Relaxed structures: amorphous Hf51Al34La15 oxide

A learned potential made each cell by melting and quenching, and DFT then relaxed it at 0 K.

A cell of the glass, with its volume free (Al12Hf18La6O63), relaxed in r2SCAN+rVV10:
99
Lattice="10.7546 0 0 0 10.7546 0 0 0 10.7546" pbc="T T T"
O 5.402 0.884 0.166
O 5.206 3.733 0.198
O 1.411 10.476 0.166
O 4.897 6.769 0.344
Hf 6.804 2.3 0.371
O 8.556 1.118 0.454
O 2.54 5.059 0.478
O 2.727 2.58 0.924
O 10.497 6.788 0.915
Hf 0.546 8.738 0.951
O 6.484 8.753 0.982
Hf 8.226 9.935 0.963
Al 5.233 10.13 1.139
Al 9.842 2.488 1.235
O 8.374 3.52 1.321
O 0.254 3.99 1.44
O 2.309 7.434 1.44
O 7.559 5.864 1.668
Hf 4.058 3.769 1.832
Hf 1.074 5.703 1.932
Hf 5.996 7.041 2.065
La 2.024 0.789 2.182
O 6.584 0.171 2.306
O 6.2 2.867 2.312
O 9.504 9.035 2.287
O 3.981 9.991 2.349
O 10.352 1.549 2.606
Al 7.224 4.357 2.577
Al 3.09 8.505 2.665
O 1.479 9.292 2.824
O 5.428 5.202 2.913
O 4.051 2.039 3.11
Al 5.775 1.418 3.248
O 2.621 4.682 3.256
O 4.335 7.418 3.344
O 7.241 7.933 3.44
O 0.371 6.425 3.728
Al 10.727 2.128 4.176
Hf 9.405 7.994 4.242
O 7.656 4.136 4.287
O 1.677 1.717 4.359
O 10.688 3.839 4.497
Al 4.643 5.887 4.517
Al 6.548 8.412 4.949
O 5.902 1.784 4.993
Hf 1.637 5.323 4.963
Hf 3.446 2.519 5.053
O 4.797 4.125 5.117
O 10.049 1.146 5.422
O 8.673 6.39 5.418
O 5.262 9.488 5.442
Al 6.476 3.474 5.526
O 3.204 6.43 5.535
O 10.742 8.613 5.476
Hf 9.248 4.55 5.642
O 5.802 6.861 5.605
O 8.101 8.898 5.643
O 3.512 0.837 6.004
La 1.268 10.57 6.009
O 2.247 3.707 6.174
O 8.117 2.793 6.359
O 0.338 5.448 6.531
Hf 5.431 0.479 6.707
Al 9.019 1.135 6.798
Hf 4.279 8.143 6.778
O 2.427 8.735 6.836
O 6.469 4.57 6.992
O 7.434 0.369 7.087
Hf 7.387 6.372 7.289
O 6.439 8.184 7.611
O 8.914 4.854 7.727
La 0.576 7.578 7.684
O 9.893 10.342 7.667
Hf 8.179 9.313 7.809
O 5.021 2.042 7.911
Hf 1.317 4.218 8.025
O 4.663 9.898 7.983
Al 8.301 3.253 8.096
O 9.017 7.499 8.084
O 1.444 0.556 8.273
O 9.576 2.025 8.277
O 2.314 5.794 8.523
O 4.302 7.201 8.593
La 4.882 4.243 8.751
O 2.511 3.117 9.157
O 6.885 6.273 9.278
La 3.441 0.617 9.427
Hf 10.677 0.494 9.503
O 7.295 3.307 9.475
O 0.18 4.46 9.617
Hf 5.801 8.171 9.676
O 7.397 9.555 9.666
O 1.382 8.013 9.85
Hf 2.986 6.893 10.22
La 8.901 5.492 10.454
O 4.277 9.265 10.535
O 9.826 9.579 10.481
O 0.247 2.078 10.683
Al 1.446 3.496 10.723

A cell of the glass, with its volume free (Al13Hf19La5O65), relaxed in r2SCAN+rVV10:
102
Lattice="10.9439 0 0 0 10.9439 0 0 0 10.9439" pbc="T T T"
O 7.311 9.563 0.033
O 0.099 0.618 0.052
O 7.795 6.989 0.127
O 2.829 0.87 0.235
Al 3.764 4.128 0.391
O 5.125 8.302 0.405
Al 9.011 2.847 0.469
O 7.713 1.644 0.7
O 2.179 3.503 0.752
O 7.904 4.187 0.827
O 1.404 6.684 0.838
Al 0.481 8.181 0.778
O 1.959 9.251 0.79
O 5.419 0.105 0.864
O 4.855 2.86 0.945
Hf 3.291 7.41 0.863
Al 1.471 0.028 0.98
O 9.901 5.875 0.999
Hf 0.631 4.732 1.09
Al 4.178 1.268 1.292
O 4.128 5.597 1.286
O 10.29 3.048 1.643
Hf 7.971 5.998 1.837
Hf 6.291 9.37 1.87
Hf 6.641 3.003 1.956
O 10.815 8.297 2.451
O 0.852 0.173 2.644
O 6.294 4.893 2.618
O 6.496 7.394 2.628
O 3.771 7.602 2.783
O 8.13 9.658 2.777
O 3.516 1.103 2.883
Al 5.044 6.213 2.856
O 0.8 5.345 3.018
Hf 10.001 10.118 3.179
O 5.987 1.617 3.316
Al 9.862 2.511 3.309
O 8.178 2.944 3.361
Al 10.746 6.785 3.43
O 5.309 9.849 3.573
O 9.019 6.419 3.68
O 0.524 2.86 3.866
O 9.522 0.921 4.132
Hf 1.868 1.351 4.093
Al 4.786 0.494 4.169
O 4.673 5.94 4.572
Hf 1.148 4.576 4.93
La 7.604 8.396 4.932
O 10.038 9.346 4.945
Hf 6.976 2.277 5.016
O 2.635 3.109 4.96
O 0.69 6.8 4.996
La 3.577 8.344 4.975
O 3.26 0.205 5.144
O 7.373 4.226 5.337
O 5.195 3.236 5.409
O 10.341 4.308 5.613
Al 5.783 4.979 5.556
O 0.768 0.685 5.672
O 5.776 0.728 5.725
Hf 8.776 5.386 6.1
O 6.799 6.407 6.181
O 5.614 8.708 6.161
O 1.782 9.11 6.213
Hf 9.715 0.351 6.272
O 7.929 10.21 6.449
O 8.33 1.91 6.509
Hf 0.079 8.118 6.503
O 9.174 7.271 6.616
Hf 3.605 3.379 6.669
O 2.129 4.742 6.896
Hf 2.2 10.917 7.021
O 3.518 7.073 7.156
O 5.062 4.859 7.286
Hf 6.076 10.426 7.318
Hf 5.444 7.132 7.527
O 10.339 9.757 7.532
O 4 10.232 7.579
O 2.793 1.93 7.711
O 8.871 4.633 7.912
O 10.433 1.406 7.985
O 0.598 7.039 8.12
Hf 8.581 2.591 8.435
Hf 2.271 6.1 8.563
O 6.105 8.693 8.689
O 1.521 10.71 8.93
O 6.784 3.241 9.011
Al 5.641 4.556 8.98
O 5.886 0.38 9.128
O 6.097 6.252 9.291
O 8.522 0.594 9.399
Hf 10.337 10.5 9.417
La 1.256 2.373 9.529
O 3.936 4.378 9.591
La 9.667 6.171 9.552
O 0.945 4.978 9.833
O 3.159 7.435 9.761
La 3.891 10.011 9.824
O 9.826 3.198 9.94
Al 6.559 7.946 10.257
O 10.419 8.685 10.39
Al 7.057 0.327 10.491

A cell of the glass, with its volume free (Al12Hf19La6O65), relaxed in r2SCAN+rVV10:
102
Lattice="10.7178 0 0 0 10.7178 0 0 0 10.7178" pbc="T T T"
O 4.393 2.409 0.015
O 0.014 10.023 0.017
O 3.044 4.521 0.123
Al 2.631 6.278 0.128
Al 4.055 8.966 0.337
O 9.062 7.544 0.52
O 3.661 0.013 0.714
O 6.669 1.027 0.682
O 4.432 6.555 0.736
Al 2.941 1.71 1.019
O 5.755 9.028 1.107
Hf 4.778 4.423 1.176
Hf 7.991 2.471 1.301
O 8.588 10.118 1.303
O 8.543 4.459 1.41
O 1.593 6.445 1.519
Hf 0.012 0.166 1.811
O 9.955 2.068 1.939
O 3.339 8.479 2.101
Al 6.914 10.434 2.057
O 3.389 3.005 2.221
La 0.247 4.577 2.185
O 2.008 0.848 2.405
O 6.376 3.509 2.389
O 7.192 6.483 2.436
Hf 5.446 7.423 2.372
Al 1.79 7.686 2.699
O 5.417 0.372 2.804
La 9.039 8.057 2.789
O 0.718 9.101 2.768
Al 7.616 4.817 2.99
O 4.689 5.58 2.995
Hf 3.614 10.319 2.986
O 7.676 1.338 3.083
O 10.416 6.355 3.524
O 7.153 9.206 3.479
O 9.812 10.666 3.591
O 8.971 3.93 3.826
Hf 2.604 2.546 4.032
Hf 5.961 1.869 4.191
O 4.932 8.387 4.157
Hf 9.286 1.925 4.324
O 3.918 1.087 4.447
O 1.98 4.381 4.448
O 1.954 7.151 4.389
O 0.762 1.739 4.497
Al 5.147 5.062 4.603
O 6.887 5.139 4.689
O 2.601 9.656 4.669
O 4.637 3.413 4.84
Hf 0.539 10.114 4.944
Al 6.331 9.293 5.112
Al 0.318 6.587 5.175
O 6.221 0.318 5.483
O 7.516 2.491 5.5
Hf 3.42 7.949 5.535
O 10.572 8.369 5.644
O 4.137 5.989 5.76
O 9.745 0.597 5.939
O 9.879 3.156 6.045
O 9.333 6.201 5.976
Hf 8.299 4.467 6.098
O 2.591 2.548 6.212
Hf 2.734 4.575 6.336
O 7.471 8.76 6.465
O 5.018 9 6.528
O 1.476 0.122 6.643
O 1.147 5.775 6.591
La 4.038 0.549 6.737
Hf 0.641 2.016 6.691
Hf 9.229 7.878 7.222
O 2.609 8.342 7.338
La 8.086 0.941 7.562
O 7.035 4.911 7.608
O 4.161 4.172 7.951
O 1.395 3.628 8.142
O 5.816 1.394 8.195
Hf 6.146 8.566 8.198
O 9.728 4.371 8.316
Al 0.551 5.473 8.346
O 9.685 9.568 8.291
O 10.576 1.382 8.424
Al 5.567 5.1 8.542
O 4.959 6.848 8.484
O 10.329 6.951 8.595
Al 3.239 7.38 8.627
O 3.147 1.162 8.8
O 7.801 7.621 8.827
La 1.328 10.064 8.858
O 2.209 6.006 9.013
Hf 3.052 3.141 9.304
O 4.667 9.48 9.339
O 7.16 10.096 9.271
Hf 10.514 2.971 9.683
Hf 5.347 0.667 9.951
La 8.469 5.572 9.991
O 8.642 2.486 10.109
O 5.994 4.685 10.232
O 2.745 8.09 10.199
Hf 8.864 9.176 10.182
O 0.104 4.747 10.568
O 1.546 2.197 10.691

A cell of the glass, with its volume free (Al13Hf19La5O65), relaxed in r2SCAN+rVV10:
102
Lattice="10.7929 0 0 0 10.7929 0 0 0 10.7929" pbc="T T T"
O 7.659 4.205 0.377
O 1.372 9.824 0.44
Hf 8.428 6.185 0.723
Hf 5.362 1.128 0.785
Al 5.931 4.905 0.844
O 7.378 1.082 0.908
O 0.01 4.055 0.947
O 1.815 5.943 0.942
Al 8.198 10.253 0.869
O 6.476 6.697 0.958
O 3.252 0.602 1.156
Al 1.479 0.693 1.188
O 5.72 3.112 1.438
O 3.75 8.613 1.485
O 3.076 3.453 1.552
O 9.406 7.676 1.588
La 1.226 7.948 2.177
O 9.375 2.027 2.261
Hf 7.805 3.215 2.314
Hf 1.405 4.487 2.37
O 5.16 5.326 2.427
Hf 5.063 7.385 2.463
O 7.782 9.717 2.481
O 5.147 0.299 2.636
O 8.372 5.176 2.56
O 1.262 0.678 2.914
Al 8.951 8.571 3.067
Hf 4.599 3.506 3.194
O 0.326 5.942 3.314
O 10.422 9.439 3.285
Hf 3.282 0.115 3.537
O 3.475 6.977 3.565
O 6.503 2.612 3.748
Al 10.028 2.276 3.863
O 0.714 3.169 3.946
O 2.846 4.399 3.944
O 6.046 7.997 4.04
O 3.638 1.988 4.144
O 2.034 9.271 4.094
O 8.767 3.475 4.326
O 8.703 7.368 4.341
La 6.562 0.106 4.435
Hf 9.442 5.524 4.375
Al 0.485 10.534 4.407
O 5.154 4.365 4.995
O 10.013 1.006 5.102
Hf 3.708 5.86 5.196
O 4.355 10.313 5.173
O 1.923 0.636 5.407
Hf 2.223 2.845 5.381
Al 1.602 8.492 5.599
O 7.863 9.403 5.573
Hf 6.947 3.506 5.661
O 1.843 6.804 5.665
O 7.685 5.516 5.769
Hf 6.969 7.508 5.759
O 0.074 9.341 5.858
O 10.422 5.228 6.148
O 6.127 1.772 6.217
O 5.101 6.703 6.37
O 2.609 4.563 6.488
Al 9.282 9.152 6.551
Al 10.011 1.77 6.804
O 0.756 2.652 6.79
Al 1.203 5.59 6.755
O 8.631 2.833 6.905
Hf 3.313 10.753 6.881
O 2.446 8.901 7.077
O 9.049 7.503 7.24
O 3.284 2.037 7.292
O 6.238 4.034 7.686
O 6.479 8.382 7.725
O 5.016 0.057 7.879
La 8.808 4.994 7.92
Hf 5.464 2.202 8.092
O 8.699 9.914 8.057
O 10.542 0.992 8.365
O 1.306 6.318 8.359
Al 1.772 8.03 8.498
Hf 1.565 2.173 8.636
La 5.324 6.563 8.714
Hf 6.718 10.138 8.749
O 2.219 0.109 8.896
O 7.042 1.362 9.005
O 10.557 3.729 9.026
O 0.265 8.826 9.023
Hf 9.036 8.143 9.167
O 7.659 6.527 9.442
O 3.254 8.043 9.455
O 2.303 3.83 9.583
Al 0.389 10.524 9.699
O 4.476 2.217 9.994
O 9.987 6.411 10.083
Hf 0.77 5.128 10.173
La 9.259 2.149 10.32
O 7.636 9.145 10.341
O 4.74 4.964 10.376
O 5.295 10.262 10.41
O 0.863 1.526 10.572
Hf 3.381 9.659 10.618
Al 3.648 3.627 10.676
O 9.684 10.641 10.776

A cell of the glass, with its volume free (Al12Hf18La6O63), relaxed in r2SCAN+rVV10:
99
Lattice="10.6592 0 0 0 10.6592 0 0 0 10.6592" pbc="T T T"
O 9.127 1.431 0.007
O 9.702 6.277 0.14
O 1.987 7.861 0.144
O 9.53 9.413 0.234
Al 6.316 7.734 0.586
Hf 4.881 0.208 0.87
O 6.831 0.954 0.899
Al 8.437 0.045 1.101
Hf 6.424 4.816 1.146
Hf 9.744 4.437 1.319
O 0.99 0.479 1.383
O 7.451 6.516 1.402
O 7.356 9.158 1.408
Hf 9.104 7.767 1.514
O 1.022 5.277 1.664
Hf 1.882 9.236 1.667
O 0.179 2.804 1.917
O 4.15 1.701 1.981
La 2.76 3.723 1.995
O 7.866 3.739 2.099
O 3.753 9.914 2.236
O 5.469 7.835 2.308
O 4.888 4.9 2.359
O 0.157 8.286 2.407
O 2.714 7.522 2.711
O 9.103 0.454 2.763
O 9.406 5.825 2.931
Al 3.251 0.691 3.225
Al 6.578 8.939 3.216
Hf 0.251 1.311 3.338
Hf 4.275 6.577 3.358
O 6.252 0.03 3.472
O 8.21 8.115 3.485
O 1.663 10.339 3.535
O 2.24 2.153 3.791
La 7.56 2.186 3.782
La 0.936 6.498 3.76
O 2.839 5.052 4.001
Al 8.279 6.434 4.172
O 9.79 2.648 4.522
O 6.601 6.18 4.603
O 3.701 0.052 4.839
O 6.226 8.759 5.114
O 4.039 7.374 5.203
O 0.271 0.391 5.34
Al 1.996 10.343 5.319
O 5.423 2.3 5.425
O 9.573 6.84 5.411
La 9.065 9.375 5.359
Hf 5.58 0.107 5.462
O 7.869 3.848 5.684
La 2.926 3.517 5.807
O 1.575 8.721 5.845
O 7.608 0.568 5.867
Al 5.702 7.05 5.85
Al 9.56 3.509 6.229
O 0.743 3.229 6.525
O 4.85 5.244 6.456
O 1.491 6.136 6.63
Hf 6.201 3.675 6.735
O 2.406 0.949 6.817
Hf 2.88 7.613 6.831
Al 10.427 6.397 6.891
Hf 0.383 1.283 7.151
O 7.891 8.552 7.314
O 5.143 10.388 7.404
Al 8.076 0.956 7.521
O 9.297 2.245 7.483
O 9.54 5.006 7.499
O 5.262 7.47 7.541
O 9.624 10.417 7.487
O 6.884 2.256 8.064
O 4.372 3.504 8.102
O 6.784 5.175 8.187
O 2.911 9.175 8.199
O 10.169 7.361 8.358
Hf 6.239 9.046 8.373
Hf 4.771 5.523 8.745
Hf 3.054 0.484 8.75
O 3.202 6.816 8.776
Hf 9.207 9.063 8.925
O 0.925 0.607 8.985
O 7.574 10.607 8.98
Hf 8.45 5.799 9.083
O 4.785 1.208 9.716
O 7.648 7.772 9.689
Al 4.106 2.962 9.795
Al 3.304 8.433 9.787
La 1.341 5.777 9.949
Hf 7.302 2.215 10.027
O 2.519 2.18 10.057
O 0.119 3.769 10.236
O 3.448 4.612 10.238
O 5.167 8.805 10.208
O 8.149 4.196 10.307
O 5.619 6.225 10.441
O 3.057 10.11 10.542
Hf 0.509 1.814 10.62
O 5.701 3.377 10.569

A cell of the glass, with its volume free (Al13Hf19La5O65), relaxed in r2SCAN+rVV10:
102
Lattice="10.8004 0 0 0 10.8004 0 0 0 10.8004" pbc="T T T"
O 3.485 2.633 0.016
O 4.546 6.991 0.061
Al 9.134 7.434 0.099
La 7.653 2.874 0.464
O 9.558 9.068 0.486
Hf 4.871 10.744 0.646
La 1.091 9.717 0.729
O 1.148 6.999 0.806
O 8.856 0.809 1.013
Hf 6.281 7.105 1.175
O 5.675 9.068 1.355
Hf 3.144 6.464 1.546
O 9.385 6.72 1.724
Al 3.634 2.799 1.827
O 2.751 4.383 1.911
O 7.167 5.201 1.863
O 6.343 0.522 2.044
O 3.734 0.93 2.064
O 2.84 8.452 2.131
Al 0.299 6.601 2.322
O 0.648 0.439 2.354
O 5.332 3.136 2.359
O 8.818 3.126 2.422
O 4.879 6.156 2.543
O 7.408 8 2.6
Al 6.901 9.715 2.629
Hf 9.591 1.257 2.844
Al 5.801 4.732 2.931
O 10.708 4.967 2.865
O 0.181 8.228 3.032
Al 9.152 8.2 3.043
Hf 8.739 4.981 3.289
O 8.645 9.994 3.296
O 1.889 6.368 3.425
Hf 1.602 4.139 3.602
Hf 5.353 1.313 3.664
O 0.456 2.485 3.687
O 3.08 2.633 3.671
Al 2.005 8.303 3.694
Hf 2.034 0.777 3.853
O 7.417 1.544 4.151
O 6.249 9.968 4.313
O 9.02 6.878 4.362
O 6.687 4.926 4.455
O 1.508 9.767 4.594
O 3.963 0.18 4.659
O 9.726 0.924 4.878
O 3.341 8.001 4.926
O 9.074 3.813 4.992
O 5.409 2.594 5.212
Hf 8.025 10.631 5.37
O 1.422 4.119 5.608
Hf 4.752 9.229 5.608
Hf 7.309 3.009 5.667
O 1.647 1.344 5.75
Hf 10.7 2.508 5.814
O 4.173 5.054 5.783
Al 5.798 5.688 5.937
Al 9.321 7.442 5.996
O 9.293 9.184 6.025
La 2.359 6.254 6.277
O 5.789 7.463 6.255
La 3.492 2.741 6.53
O 0.001 6.783 6.67
O 7.611 1.361 6.774
La 0.772 10.048 6.817
O 6.553 9.828 6.901
O 6.687 4.483 7.014
O 3.469 9.736 7.143
O 10.345 1.005 7.209
O 8.32 6.856 7.38
O 9.928 3.5 7.463
O 5.079 1.766 8.041
Hf 9.8 5.41 8.087
Hf 6.914 8.136 8.263
Hf 6.717 0.523 8.448
O 1.617 2.308 8.385
O 1.044 5.156 8.49
O 3.23 6.991 8.463
O 3.773 4.118 8.611
O 5.803 6.36 8.64
Al 6.797 4.901 8.735
Hf 3.566 8.993 8.926
Hf 10.351 1.971 8.961
O 1.474 8.734 9.078
O 8.035 9.738 9.089
O 5.497 9.463 9.231
O 8.393 4.668 9.339
O 8.342 1.481 9.365
Al 4.252 5.777 9.399
Al 4.776 2.726 9.529
Hf 1.332 6.808 9.602
O 10.119 6.763 9.625
O 10.697 0.193 9.816
Hf 1.949 3.634 9.788
O 5.863 4.064 9.987
O 5.831 1.31 10.318
O 0.127 3.253 10.443
O 7.461 7.35 10.355
Al 9.054 10.544 10.369
O 2.736 5.501 10.46
O 3.197 10.225 10.458
